Relaxed structures from a DFT study of an adatom of Al on free-standing monolayer 1T-PtS2

They can include metastable forms and reference structures, such as a clean host or a free molecule. Learned potentials proposed many of the starting structures, and made any amorphous part.

A slab (AlPt25S50, charge +2, net moment 1 μB), relaxed in r2SCAN+rVV10:
76
Lattice="17.6178 0 0 -8.8089 15.2574 0 0 0 18" pbc="T T F"
S 7.034 4.062 7.017
S 10.583 4.063 7.017
S 8.809 7.136 7.016
S 1.777 1.026 7.101
S 5.252 0.983 7.1
S 8.809 0.991 7.056
S 12.365 0.984 7.1
S 15.843 1.027 7.105
S -0.001 4.051 7.149
S 3.478 4.058 7.098
S 14.14 4.058 7.101
S -1.745 7.122 7.117
S 1.744 7.122 7.116
S 5.262 7.135 7.055
S 12.356 7.134 7.056
S -3.513 10.187 7.117
S 0 10.173 7.131
S 3.514 10.188 7.117
S 7.034 10.218 7.098
S 10.584 10.219 7.099
S -5.301 13.233 7.149
S -1.769 13.208 7.117
S 1.77 13.208 7.117
S 5.301 13.234 7.148
S 8.81 13.208 7.101
Pt 0.002 0 8.292
Pt 7.05 0.002 8.33
Pt 10.568 0.002 8.33
Pt 5.294 3.058 8.297
Pt 8.809 3.054 8.265
Pt 12.323 3.058 8.298
Pt -3.526 6.106 8.33
Pt 3.526 6.106 8.328
Pt 7.048 6.104 8.264
Pt 10.57 6.104 8.265
Pt 8.809 9.145 8.297
Pt -5.285 9.153 8.329
Pt 5.285 9.153 8.329
Pt 3.542 0.026 8.39
Pt 14.076 0.027 8.389
Pt 1.793 3.055 8.388
Pt 15.825 3.056 8.391
Pt 0 6.102 8.378
Pt -1.761 9.156 8.367
Pt 1.762 9.156 8.366
Pt -3.525 12.208 8.378
Pt 0 12.207 8.366
Pt 3.525 12.208 8.378
Pt 7.061 12.178 8.387
Pt 10.558 12.179 8.389
S 7.06 2.061 9.537
S 10.557 2.061 9.537
S 5.314 5.085 9.536
S 8.809 5.087 9.498
S 12.303 5.085 9.537
S 7.063 8.115 9.535
S 10.555 8.114 9.536
S 3.572 2.063 9.615
S 14.044 2.064 9.618
S -1.783 5.093 9.619
S 1.784 5.092 9.617
S -3.545 8.127 9.581
S 0 8.136 9.614
S 3.545 8.126 9.58
S 8.809 11.134 9.615
S -5.291 11.169 9.618
S -1.764 11.191 9.614
S 1.764 11.191 9.615
S 5.292 11.169 9.617
S -3.508 14.257 9.618
S 0 14.266 9.581
S 3.509 14.257 9.618
S 0.001 2.015 9.675
S -7.065 14.252 9.676
S 7.065 14.251 9.674
Al 17.612 0.003 10.984

A slab (AlPt25S50, charge +2, net moment 1 μB), relaxed in r2SCAN+rVV10:
76
Lattice="17.6178 0 0 -8.8089 15.2574 0 0 0 18" pbc="T T F"
S 5.265 0.996 7.124
S 8.829 0.996 7.124
S 3.479 4.044 7.123
S 10.615 4.044 7.123
S 7.047 4.055 7.06
S 1.732 7.115 7.124
S 5.273 7.129 7.06
S 8.821 7.128 7.06
S 12.362 7.115 7.124
S 3.514 10.202 7.124
S 7.047 10.224 7.123
S 10.58 10.202 7.124
S 1.71 0.992 7.232
S 12.384 0.992 7.232
S -0.048 4.039 7.232
S 14.142 4.039 7.232
S -1.762 7.112 7.173
S -3.516 10.177 7.152
S -0.007 10.177 7.152
S -5.293 13.229 7.173
S -1.762 13.216 7.152
S 1.769 13.229 7.173
S 5.288 13.282 7.232
S 8.806 13.282 7.232
S 15.856 1.018 7.292
Pt 5.287 3.056 8.332
Pt 8.807 3.056 8.332
Pt 3.528 6.104 8.332
Pt 7.047 6.104 8.296
Pt 10.567 6.104 8.332
Pt 5.287 9.152 8.332
Pt 8.807 9.152 8.332
Pt 3.53 0 8.421
Pt 7.047 0.002 8.373
Pt 10.564 0 8.421
Pt 1.789 3.069 8.431
Pt 12.305 3.069 8.431
Pt -3.525 6.111 8.421
Pt 0.002 6.111 8.421
Pt -5.286 9.155 8.373
Pt -1.762 9.158 8.402
Pt 1.762 9.155 8.373
Pt -7.042 12.202 8.421
Pt -3.521 12.206 8.402
Pt -0.002 12.206 8.402
Pt 3.519 12.202 8.421
Pt 7.047 12.175 8.431
Pt -1.762 3.07 8.537
Pt -8.794 15.25 8.537
Pt 5.271 15.25 8.537
S 3.562 2.057 9.644
S 7.047 2.064 9.577
S 10.532 2.057 9.644
S 1.799 5.11 9.644
S 5.304 5.098 9.562
S 8.79 5.098 9.562
S 12.295 5.11 9.644
S -3.539 8.146 9.639
S 0.015 8.146 9.639
S 3.548 8.124 9.577
S 7.047 8.117 9.562
S 10.546 8.124 9.576
S 5.284 11.146 9.644
S 8.81 11.146 9.643
S -5.286 11.173 9.639
S -1.762 11.19 9.645
S 1.763 11.173 9.639
S -3.509 14.251 9.639
S -0.015 14.251 9.639
S -1.762 5.135 9.72
S -7.005 14.217 9.719
S 3.482 14.217 9.719
S 0.016 2.045 9.873
S 14.078 2.045 9.872
S 7.047 14.223 9.873
Al 15.856 1.018 10.94

A slab (AlPt25S50, net moment 1 μB), relaxed in r2SCAN+rVV10:
76
Lattice="17.6178 0 0 -8.8089 15.2574 0 0 0 18" pbc="T T F"
S 12.084 1.134 7.271
S 5.241 1.022 7.427
S 8.739 1.021 7.374
S 3.586 4.141 7.396
S 7.016 4.108 7.377
S 10.569 4.096 7.391
S 8.799 7.145 7.413
S 14.156 4.033 7.538
S -1.744 7.094 7.51
S 1.745 7.109 7.503
S 12.36 7.112 7.455
S 5.279 7.186 7.469
S -3.502 10.155 7.489
S 0.016 10.154 7.485
S 10.592 10.19 7.526
S -5.291 13.198 7.542
S -1.765 13.207 7.454
S 1.791 13.204 7.484
S -0.051 3.978 7.646
S 3.553 10.207 7.551
S 7.044 10.276 7.589
S 1.656 0.985 7.653
S 8.857 13.228 7.742
S 15.889 0.93 7.789
S 5.399 13.285 7.777
Pt 8.774 3.071 8.607
Pt 7.024 0.006 8.666
Pt 10.499 0.02 8.657
Pt 5.276 3.072 8.657
Pt 12.254 3.075 8.67
Pt -3.519 6.092 8.743
Pt 3.533 6.112 8.71
Pt 7.041 6.121 8.666
Pt 10.561 6.106 8.66
Pt -5.259 9.131 8.732
Pt -1.743 9.139 8.737
Pt 8.829 9.142 8.738
Pt 1.771 9.154 8.747
Pt -3.495 12.188 8.739
Pt 0.006 12.202 8.711
Pt 13.921 0.083 8.787
Pt 1.786 3.047 8.767
Pt 0.005 6.084 8.779
Pt 5.293 9.176 8.789
Pt 3.531 12.225 8.817
Pt -5.263 15.249 8.765
Pt 15.823 3.047 8.935
Pt -6.981 12.163 8.865
Pt 7.114 12.173 9.01
Pt -8.709 15.169 9.072
S 7.041 2.053 9.88
S 10.49 2.057 9.872
S 5.305 5.091 9.923
S 8.796 5.083 9.883
S 10.584 8.098 9.95
S -0.039 14.248 9.934
S 3.566 2.055 9.964
S 1.804 5.074 9.985
S 12.293 5.101 9.955
S -3.511 8.12 9.977
S 0.016 8.135 9.988
S 3.528 8.126 9.995
S 7.07 8.113 9.976
S -5.2 11.128 10.027
S -1.735 11.18 9.97
S 1.742 11.191 9.986
S -3.485 14.236 9.967
S 3.392 14.312 9.983
S -1.777 5.13 10.057
S 8.918 11.053 10.122
S 5.258 11.167 10.124
S 13.934 2.156 10.178
S -6.858 14.183 10.154
Al 15.526 0.459 10.466
S -0.319 1.884 10.511
S 7.688 13.77 10.729

A slab (AlPt25S50, net moment 1 μB), relaxed in r2SCAN+rVV10:
76
Lattice="17.6178 0 0 -8.8089 15.2574 0 0 0 18" pbc="T T F"
S 8.802 1.018 7.04
S 12.313 1.016 7.039
S 15.71 1.103 6.976
S 7.039 4.071 7.039
S 10.552 4.081 7.023
S 14.087 4.087 7.04
S 5.28 7.124 7.047
S 8.804 7.127 7.039
S 12.329 7.127 7.041
S 1.792 0.981 7.134
S 5.266 1.002 7.085
S 0.003 4.049 7.082
S 3.514 4.059 7.07
S -1.759 7.121 7.065
S 1.759 7.116 7.061
S -3.52 10.183 7.09
S 0.002 10.171 7.069
S 3.526 10.177 7.061
S 7.051 10.186 7.069
S 10.575 10.197 7.085
S -1.769 13.216 7.09
S 1.763 13.221 7.064
S 5.305 13.232 7.081
S 8.857 13.217 7.133
S -5.287 13.225 7.159
Pt 7.054 -0.001 8.317
Pt 10.562 0.004 8.297
Pt 14.065 0.03 8.303
Pt 17.6 0.012 8.28
Pt 1.78 3.045 8.335
Pt 5.286 3.052 8.308
Pt 8.802 3.056 8.282
Pt 12.315 3.063 8.271
Pt 15.817 3.064 8.304
Pt 0 6.098 8.312
Pt 3.524 6.102 8.303
Pt 7.045 6.105 8.286
Pt 10.564 6.108 8.282
Pt 14.087 6.11 8.298
Pt -5.281 9.15 8.317
Pt -1.756 9.152 8.318
Pt 1.766 9.153 8.307
Pt 5.287 9.156 8.302
Pt 8.81 9.155 8.308
Pt 0.006 12.204 8.318
Pt 3.529 12.21 8.311
Pt 7.062 12.195 8.334
Pt 3.55 0 8.401
Pt -7.033 12.184 8.4
Pt -3.512 12.2 8.363
S 7.056 2.043 9.545
S 10.562 2.047 9.526
S 14.05 2.06 9.54
S 5.293 5.091 9.542
S 8.805 5.089 9.528
S 12.318 5.088 9.526
S 3.53 8.135 9.545
S 7.048 8.13 9.542
S 10.568 8.127 9.545
S -0.025 2.045 9.576
S 3.548 2.061 9.597
S -1.772 5.097 9.561
S 1.767 5.094 9.561
S -3.521 8.131 9.558
S 0.008 8.132 9.554
S -5.259 11.149 9.612
S -1.738 11.176 9.578
S 1.771 11.187 9.553
S 5.281 11.182 9.56
S 8.799 11.156 9.597
S -3.475 14.239 9.612
S 0.008 14.243 9.558
S 3.51 14.245 9.56
S 7.027 14.258 9.576
S -6.797 14.097 9.846
Al -8.667 15.177 11.024

A slab (AlPt25S50, net moment 1 μB), relaxed in r2SCAN+rVV10:
76
Lattice="17.6178 0 0 -8.8089 15.2574 0 0 0 18" pbc="T T F"
S 15.527 1.208 7.197
S 8.78 1.022 7.444
S 12.268 1.021 7.406
S 10.516 4.101 7.407
S 14.06 4.124 7.407
S 12.315 7.145 7.444
S 0.007 4.042 7.46
S 3.508 4.039 7.497
S 7.012 4.068 7.46
S -1.76 7.125 7.463
S 1.766 7.111 7.461
S 5.277 7.126 7.462
S 8.793 7.152 7.46
S -3.512 10.188 7.533
S 0.008 10.168 7.483
S 3.535 10.174 7.46
S 7.066 10.201 7.497
S -1.77 13.207 7.533
S 1.759 13.221 7.463
S 5.313 13.232 7.459
S 1.836 0.927 7.577
S 5.231 0.979 7.551
S 10.578 10.239 7.551
S 8.925 13.206 7.577
S -5.258 13.209 7.663
Pt 17.499 0.07 8.465
Pt 14.028 0.056 8.649
Pt 12.288 3.078 8.63
Pt 15.776 3.083 8.649
Pt 10.552 0.008 8.69
Pt 1.777 3.022 8.74
Pt 5.277 3.045 8.747
Pt 8.787 3.062 8.686
Pt 0.001 6.089 8.701
Pt 3.522 6.095 8.712
Pt 7.037 6.11 8.702
Pt 10.552 6.118 8.686
Pt 14.078 6.117 8.69
Pt -1.743 9.142 8.738
Pt 1.775 9.148 8.71
Pt 5.292 9.161 8.712
Pt 8.811 9.167 8.747
Pt 0.021 12.197 8.737
Pt 3.537 12.214 8.7
Pt 7.081 12.209 8.74
Pt -5.273 9.151 8.751
Pt -3.481 12.183 8.838
Pt -1.751 15.251 8.751
Pt -6.992 12.179 8.916
Pt -5.233 15.225 8.917
S -0.06 2.039 9.926
S 10.559 2.056 9.909
S 14.024 2.076 9.88
S -1.777 5.099 9.948
S 8.801 5.092 9.937
S 12.309 5.087 9.91
S 3.535 8.132 9.949
S 3.506 14.249 9.948
S 7.014 14.292 9.925
S 7.06 2.043 9.973
S 1.755 5.081 9.955
S 5.29 5.092 9.962
S -3.511 8.12 9.976
S 0.022 8.115 9.956
S 7.045 8.132 9.962
S 10.571 8.124 9.973
S -1.695 11.152 10.021
S 1.793 11.183 9.956
S 5.287 11.199 9.954
S 0.022 14.24 9.976
S 3.531 2.065 10.053
S -5.21 11.105 10.098
S 8.787 11.168 10.052
S -3.412 14.219 10.099
S -6.534 13.945 10.513
Al -8.48 15.069 10.803

A slab (AlPt25S50, net moment 1 μB), relaxed in r2SCAN+rVV10:
76
Lattice="17.6178 0 0 -8.8089 15.2574 0 0 0 18" pbc="T T F"
S 5.27 1.01 6.937
S 8.806 1.009 6.913
S 12.332 1.009 6.92
S 3.507 4.058 6.939
S 7.044 4.067 6.896
S 10.564 4.068 6.889
S 14.066 4.081 6.892
S -1.754 7.115 6.929
S 1.758 7.118 6.937
S 5.276 7.122 6.916
S 8.805 7.116 6.89
S 12.333 7.121 6.899
S 10.566 10.144 6.896
S -3.524 10.18 6.929
S 0.003 10.172 6.934
S 3.523 10.179 6.935
S 7.04 10.178 6.924
S -1.765 13.22 6.935
S 1.769 13.217 6.934
S 1.766 1.02 6.97
S 15.871 1.01 6.952
S 0.008 4.05 6.969
S -5.296 13.237 6.967
S 5.304 13.233 6.963
S 8.81 13.237 6.954
Pt 8.806 3.051 8.146
Pt 12.321 3.056 8.149
Pt 7.045 6.101 8.147
Pt 10.567 6.101 8.138
Pt 3.535 0.012 8.217
Pt 7.046 -0.001 8.173
Pt 10.569 0.001 8.167
Pt 14.089 0.018 8.197
Pt 1.779 3.053 8.22
Pt 5.292 3.055 8.168
Pt 15.836 3.06 8.184
Pt 0 6.102 8.189
Pt 3.523 6.102 8.176
Pt 14.092 6.099 8.157
Pt 8.807 9.143 8.152
Pt -1.764 9.153 8.171
Pt 1.762 9.155 8.179
Pt 5.285 9.152 8.17
Pt 12.328 9.154 8.158
Pt -3.523 12.205 8.188
Pt 0.001 12.205 8.178
Pt 3.529 12.209 8.189
Pt 7.06 12.193 8.201
Pt 10.57 12.184 8.187
Pt 8.795 15.25 8.2
S 7.052 2.04 9.408
S 10.565 2.042 9.4
S 14.067 2.062 9.42
S -1.778 5.095 9.423
S 1.768 5.097 9.443
S 5.294 5.086 9.409
S 8.808 5.085 9.385
S 12.321 5.088 9.39
S -3.531 8.132 9.406
S -0.004 8.14 9.422
S 3.529 8.135 9.418
S 7.051 8.128 9.403
S 10.567 8.126 9.391
S -5.283 11.171 9.425
S -1.76 11.184 9.422
S 1.763 11.189 9.425
S 5.287 11.175 9.432
S 8.82 11.152 9.425
S -3.51 14.239 9.441
S 0.002 14.245 9.416
S 3.513 14.249 9.43
S 0.03 2.017 9.521
S 3.552 2.049 9.456
S 7.035 14.233 9.498
S -7.047 14.272 9.519
Al 0.153 0.081 11.111

A slab (AlPt25S50, charge +1), relaxed in r2SCAN+rVV10:
76
Lattice="17.6178 0 0 -8.8089 15.2574 0 0 0 18" pbc="T T F"
S 7.045 4.068 6.84
S 10.573 4.068 6.838
S 8.81 7.123 6.839
S 1.766 1.019 6.877
S 5.274 1.005 6.869
S 8.81 1.01 6.851
S 12.346 1.005 6.866
S 15.858 1.018 6.876
S 0.002 4.06 6.889
S 3.506 4.063 6.87
S 14.113 4.065 6.866
S -1.754 7.12 6.871
S 1.757 7.12 6.872
S 5.28 7.124 6.852
S 12.34 7.125 6.85
S -3.519 10.178 6.871
S 0.001 10.172 6.874
S 3.522 10.178 6.872
S 7.044 10.19 6.868
S 10.577 10.191 6.868
S -5.291 13.228 6.888
S -1.764 13.218 6.871
S 1.767 13.218 6.871
S 5.295 13.227 6.888
S 8.811 13.222 6.877
Pt 0.002 0.001 8.106
Pt 3.537 0.011 8.132
Pt 7.051 0.001 8.107
Pt 10.57 0.001 8.105
Pt 14.084 0.012 8.13
Pt 1.779 3.055 8.134
Pt 5.292 3.054 8.098
Pt 8.81 3.053 8.087
Pt 12.328 3.055 8.094
Pt 15.841 3.056 8.13
Pt -3.524 6.105 8.105
Pt 0.001 6.104 8.123
Pt 3.526 6.105 8.107
Pt 7.049 6.103 8.087
Pt 10.571 6.103 8.086
Pt 8.81 9.149 8.096
Pt -5.284 9.152 8.105
Pt -1.76 9.155 8.116
Pt 1.763 9.155 8.116
Pt 5.286 9.153 8.106
Pt -3.522 12.206 8.123
Pt 0.002 12.206 8.116
Pt 3.525 12.206 8.123
Pt 7.054 12.19 8.132
Pt 10.568 12.191 8.132
S 7.054 2.044 9.34
S 10.568 2.044 9.338
S 5.297 5.085 9.34
S 8.81 5.086 9.329
S 12.323 5.085 9.338
S 7.054 8.13 9.339
S 10.566 8.129 9.339
S -0.001 2.034 9.397
S 3.548 2.047 9.372
S 14.071 2.049 9.369
S -1.771 5.091 9.366
S 1.772 5.091 9.369
S -3.53 8.133 9.351
S 0.001 8.138 9.362
S 3.532 8.134 9.351
S -5.283 11.178 9.368
S -1.76 11.189 9.362
S 1.763 11.189 9.362
S 5.287 11.179 9.368
S 8.811 11.162 9.371
S -7.044 14.24 9.397
S -3.513 14.246 9.368
S 0.002 14.249 9.351
S 3.517 14.247 9.366
S 7.049 14.243 9.397
Al -0.003 0.003 11.162

A slab (AlPt25S50, charge +1), relaxed in r2SCAN+rVV10:
76
Lattice="17.6178 0 0 -8.8089 15.2574 0 0 0 18" pbc="T T F"
S 5.27 1.001 7.038
S 8.824 1.001 7.038
S 3.521 4.068 7.01
S 7.047 4.063 6.988
S 10.573 4.069 7.01
S 1.739 7.117 7.038
S 5.279 7.125 6.987
S 8.815 7.125 6.988
S 12.354 7.117 7.038
S 3.516 10.194 7.038
S 7.047 10.176 7.011
S 10.578 10.194 7.039
S 1.717 0.993 7.121
S 12.378 0.993 7.121
S -0.044 4.044 7.12
S 14.138 4.043 7.121
S -1.762 7.117 7.075
S -3.517 10.177 7.058
S -0.007 10.177 7.058
S -5.29 13.227 7.075
S -1.762 13.217 7.058
S 1.766 13.227 7.075
S 5.286 13.276 7.12
S 8.808 13.276 7.121
S 15.856 1.019 7.187
Pt 7.047 6.104 8.228
Pt 3.528 0.001 8.321
Pt 7.047 0.001 8.285
Pt 10.567 0.001 8.321
Pt 1.784 3.066 8.309
Pt 5.289 3.056 8.254
Pt 8.805 3.056 8.255
Pt 12.31 3.066 8.309
Pt -3.525 6.108 8.321
Pt 0.002 6.108 8.321
Pt 3.528 6.106 8.254
Pt 10.566 6.106 8.255
Pt -5.285 9.156 8.286
Pt -1.762 9.157 8.308
Pt 1.762 9.156 8.285
Pt 5.286 9.151 8.254
Pt 8.808 9.151 8.255
Pt -7.045 12.204 8.321
Pt -3.522 12.206 8.308
Pt -0.001 12.206 8.308
Pt 3.521 12.204 8.321
Pt 7.047 12.181 8.309
Pt -1.762 3.064 8.426
Pt -8.799 15.253 8.426
Pt 5.276 15.253 8.426
S 3.551 2.057 9.538
S 7.047 2.052 9.505
S 10.544 2.057 9.538
S 1.794 5.1 9.537
S 5.298 5.095 9.486
S 8.796 5.094 9.486
S 12.3 5.1 9.538
S -3.535 8.144 9.546
S 0.012 8.144 9.546
S 3.538 8.13 9.505
S 7.047 8.124 9.487
S 10.557 8.13 9.505
S -5.286 11.177 9.546
S 1.763 11.177 9.546
S 5.29 11.156 9.538
S 8.804 11.156 9.538
S -3.513 14.249 9.546
S -0.011 14.249 9.546
S -1.761 5.127 9.61
S -1.762 11.19 9.552
S -7.012 14.222 9.61
S 3.489 14.221 9.61
S 0.048 2.064 9.705
S 14.046 2.063 9.707
S 7.046 14.186 9.705
Al 15.856 1.018 11.013

A slab (AlPt25S50, charge +2, net moment 1 μB), relaxed in HSE06:
76
Lattice="17.6268 0 0 -8.8134 15.2653 0 0 0 18" pbc="T T F"
S 7.039 4.064 7.019
S 10.588 4.064 7.019
S 8.814 7.137 7.019
S 1.781 1.028 7.089
S 5.255 0.983 7.1
S 8.814 0.991 7.06
S 12.372 0.983 7.1
S 15.846 1.028 7.089
S 0 4.054 7.148
S 3.479 4.059 7.1
S 14.148 4.06 7.1
S -1.745 7.125 7.12
S 1.745 7.125 7.12
S 5.265 7.138 7.06
S 12.363 7.138 7.06
S -3.515 10.192 7.12
S 0 10.177 7.135
S 3.516 10.192 7.12
S 7.038 10.223 7.1
S 10.59 10.223 7.1
S -5.303 13.239 7.148
S -1.77 13.214 7.12
S 1.771 13.214 7.12
S 5.304 13.239 7.148
S 8.814 13.209 7.089
Pt 8.814 3.055 8.248
Pt 7.052 6.106 8.248
Pt 10.575 6.106 8.248
Pt 0 0 8.257
Pt 7.053 0.001 8.312
Pt 10.574 0.001 8.312
Pt 5.299 3.059 8.278
Pt 12.329 3.059 8.278
Pt -3.527 6.108 8.312
Pt 3.527 6.108 8.312
Pt 8.814 9.147 8.278
Pt -5.287 9.157 8.312
Pt -1.762 9.16 8.349
Pt 1.763 9.16 8.349
Pt 5.288 9.157 8.312
Pt 0 12.212 8.349
Pt 3.543 0.026 8.367
Pt 14.085 0.026 8.366
Pt 1.794 3.055 8.367
Pt 15.834 3.055 8.366
Pt 0 6.104 8.359
Pt -3.527 12.214 8.36
Pt 3.528 12.214 8.359
Pt 7.065 12.185 8.367
Pt 10.562 12.185 8.367
S 7.063 2.062 9.497
S 10.564 2.062 9.497
S 5.317 5.086 9.497
S 8.814 5.089 9.461
S 12.31 5.086 9.497
S -3.547 8.129 9.542
S 3.548 8.129 9.541
S 7.068 8.118 9.497
S 10.56 8.118 9.497
S 0 14.273 9.542
S 0 1.996 9.619
S 3.574 2.064 9.571
S 14.054 2.063 9.571
S -1.784 5.09 9.577
S 1.784 5.091 9.577
S 0 8.138 9.576
S 8.814 11.139 9.571
S -5.297 11.175 9.578
S -1.765 11.196 9.576
S 1.766 11.196 9.576
S 5.297 11.175 9.577
S -7.085 14.267 9.619
S -3.513 14.265 9.578
S 3.513 14.265 9.577
S 7.085 14.268 9.619
Al 0.001 0 10.981

A slab (AlPt25S50, charge +2, net moment 1 μB), relaxed in HSE06:
76
Lattice="17.6268 0 0 -8.8134 15.2653 0 0 0 18" pbc="T T F"
S 7.051 4.058 7.04
S 5.277 7.131 7.04
S 8.825 7.131 7.04
S 5.272 0.996 7.099
S 8.83 0.996 7.099
S 3.476 4.042 7.103
S 10.626 4.042 7.103
S -1.762 7.117 7.142
S 1.736 7.121 7.099
S 12.366 7.121 7.099
S -3.519 10.181 7.126
S -0.006 10.181 7.126
S 3.515 10.202 7.099
S 7.051 10.235 7.103
S 10.587 10.202 7.099
S -5.294 13.234 7.142
S -1.762 13.223 7.126
S 1.769 13.234 7.143
S 1.724 0.998 7.185
S 12.379 0.998 7.185
S 15.864 1.018 7.215
S -0.037 4.047 7.185
S 14.139 4.047 7.185
S 5.291 13.274 7.185
S 8.811 13.274 7.185
Pt 7.051 0 8.329
Pt 5.291 3.056 8.29
Pt 8.811 3.056 8.29
Pt 3.53 6.108 8.29
Pt 7.051 6.106 8.256
Pt 10.572 6.108 8.29
Pt -5.288 9.159 8.329
Pt 1.763 9.159 8.329
Pt 5.289 9.155 8.29
Pt 8.813 9.155 8.29
Pt 3.533 -0.001 8.368
Pt 10.57 -0.001 8.368
Pt 1.789 3.068 8.385
Pt 12.313 3.068 8.385
Pt -3.527 6.113 8.368
Pt 0.003 6.113 8.368
Pt -1.762 9.162 8.354
Pt -7.046 12.207 8.368
Pt -3.523 12.211 8.354
Pt -0.002 12.211 8.354
Pt 3.521 12.207 8.368
Pt 7.051 12.183 8.385
Pt -1.762 3.066 8.452
Pt -8.802 15.259 8.451
Pt 5.277 15.259 8.452
S 7.051 2.064 9.513
S 5.306 5.099 9.501
S 8.796 5.099 9.501
S 3.551 8.127 9.512
S 7.051 8.121 9.501
S 10.552 8.127 9.512
S 3.562 2.054 9.575
S 10.54 2.054 9.575
S -1.762 5.123 9.632
S 1.798 5.111 9.575
S 12.305 5.111 9.575
S -3.539 8.147 9.571
S 0.014 8.147 9.571
S -5.29 11.18 9.571
S -1.762 11.195 9.577
S 1.765 11.18 9.571
S 5.287 11.154 9.575
S 8.816 11.154 9.575
S -7.02 14.231 9.632
S 3.496 14.23 9.632
S -3.513 14.257 9.571
S -0.011 14.257 9.571
S -0.009 2.03 9.753
S 14.111 2.03 9.754
S 7.051 14.259 9.754
Al 15.864 1.018 10.96

A slab (AlPt25S50, charge +1), relaxed in HSE06:
76
Lattice="17.6268 0 0 -8.8134 15.2653 0 0 0 18" pbc="T T F"
S 1.765 1.019 6.83
S 5.274 1.004 6.83
S 8.813 1.009 6.813
S 12.354 1.004 6.826
S 15.864 1.019 6.827
S 0.001 4.063 6.847
S 3.506 4.065 6.83
S 7.048 4.069 6.801
S 10.579 4.069 6.799
S 14.122 4.065 6.828
S -1.756 7.124 6.833
S 1.756 7.123 6.833
S 5.281 7.128 6.812
S 8.814 7.128 6.799
S 12.346 7.128 6.812
S -3.522 10.183 6.834
S 0 10.177 6.837
S 3.523 10.183 6.832
S 7.047 10.197 6.826
S 10.582 10.198 6.828
S -5.294 13.234 6.847
S -1.766 13.225 6.834
S 1.766 13.224 6.832
S 5.295 13.234 6.844
S 8.815 13.228 6.829
Pt 0 0 8.04
Pt 7.053 0.001 8.048
Pt 10.575 0.001 8.046
Pt 5.293 3.056 8.038
Pt 8.814 3.054 8.027
Pt 12.335 3.056 8.035
Pt -3.526 6.107 8.047
Pt 3.527 6.108 8.047
Pt 7.052 6.106 8.027
Pt 10.575 6.106 8.026
Pt -5.287 9.158 8.047
Pt 5.288 9.158 8.045
Pt 8.814 9.155 8.035
Pt 3.535 0.01 8.071
Pt 14.093 0.01 8.067
Pt 1.776 3.056 8.072
Pt 15.851 3.056 8.07
Pt 0 6.106 8.064
Pt -1.762 9.159 8.058
Pt 1.763 9.159 8.057
Pt -3.525 12.212 8.065
Pt 0.001 12.212 8.057
Pt 3.526 12.212 8.062
Pt 7.056 12.2 8.068
Pt 10.572 12.2 8.071
S 8.814 5.089 9.248
S -0.001 2.027 9.308
S 3.546 2.047 9.289
S 7.056 2.045 9.26
S 10.573 2.045 9.258
S 14.081 2.047 9.286
S -1.771 5.091 9.287
S 1.772 5.092 9.288
S 5.299 5.088 9.26
S 12.328 5.087 9.258
S -3.533 8.137 9.272
S 0.001 8.141 9.283
S 3.534 8.138 9.27
S 7.057 8.134 9.258
S 10.57 8.133 9.258
S -5.29 11.185 9.288
S -1.762 11.195 9.283
S 1.764 11.195 9.282
S 5.291 11.186 9.285
S 8.813 11.171 9.286
S -7.058 14.252 9.309
S -3.519 14.254 9.288
S 0.001 14.257 9.271
S 3.52 14.254 9.285
S 7.058 14.252 9.306
Al -0.002 0.003 11.201

A slab (AlPt25S50, charge +1), relaxed in HSE06:
76
Lattice="17.6268 0 0 -8.8134 15.2653 0 0 0 18" pbc="T T F"
S 3.509 4.061 6.848
S 7.051 4.065 6.824
S 10.594 4.061 6.849
S 5.284 7.127 6.824
S 8.819 7.127 6.824
S 7.051 10.197 6.849
S 1.747 1.006 6.885
S 5.282 1.007 6.853
S 8.82 1.007 6.853
S 12.355 1.007 6.885
S 15.864 1.018 6.893
S -0.018 4.063 6.885
S 14.119 4.062 6.885
S -1.762 7.123 6.873
S 1.75 7.124 6.853
S 12.352 7.124 6.853
S -3.521 10.179 6.868
S -0.004 10.179 6.868
S 3.519 10.188 6.853
S 10.583 10.188 6.853
S -5.289 13.23 6.873
S -1.762 13.226 6.868
S 1.764 13.231 6.873
S 5.287 13.249 6.884
S 8.815 13.249 6.885
Pt 7.051 6.106 8.046
Pt 3.53 0 8.096
Pt 7.051 0 8.081
Pt 10.573 0 8.096
Pt -1.763 3.06 8.127
Pt 1.776 3.061 8.098
Pt 5.291 3.055 8.061
Pt 8.811 3.055 8.061
Pt 12.326 3.061 8.099
Pt -3.527 6.11 8.096
Pt 0.002 6.11 8.096
Pt 3.528 6.108 8.061
Pt 10.574 6.108 8.061
Pt -5.288 9.159 8.081
Pt -1.762 9.161 8.095
Pt 1.763 9.159 8.081
Pt 5.288 9.156 8.061
Pt 8.814 9.156 8.061
Pt -7.048 12.209 8.096
Pt -3.524 12.212 8.095
Pt -0.001 12.212 8.095
Pt 3.524 12.209 8.096
Pt 7.051 12.197 8.099
Pt -8.808 15.262 8.126
Pt 5.283 15.262 8.126
S 3.542 2.046 9.309
S 7.051 2.048 9.287
S 10.56 2.046 9.309
S -1.762 5.102 9.337
S 1.78 5.097 9.309
S 5.296 5.093 9.278
S 8.806 5.093 9.278
S 12.322 5.098 9.31
S -3.532 8.143 9.314
S 0.007 8.143 9.314
S 3.537 8.135 9.287
S 7.051 8.132 9.278
S 10.565 8.135 9.287
S -5.29 11.188 9.314
S -1.762 11.195 9.319
S 1.765 11.188 9.314
S 5.289 11.175 9.309
S 8.813 11.175 9.309
S -7.039 14.241 9.337
S 3.515 14.241 9.337
S -3.521 14.253 9.314
S -0.004 14.253 9.314
S 0.007 2.04 9.365
S 14.095 2.039 9.366
S 7.051 14.24 9.365
Al 15.866 1.018 11.176
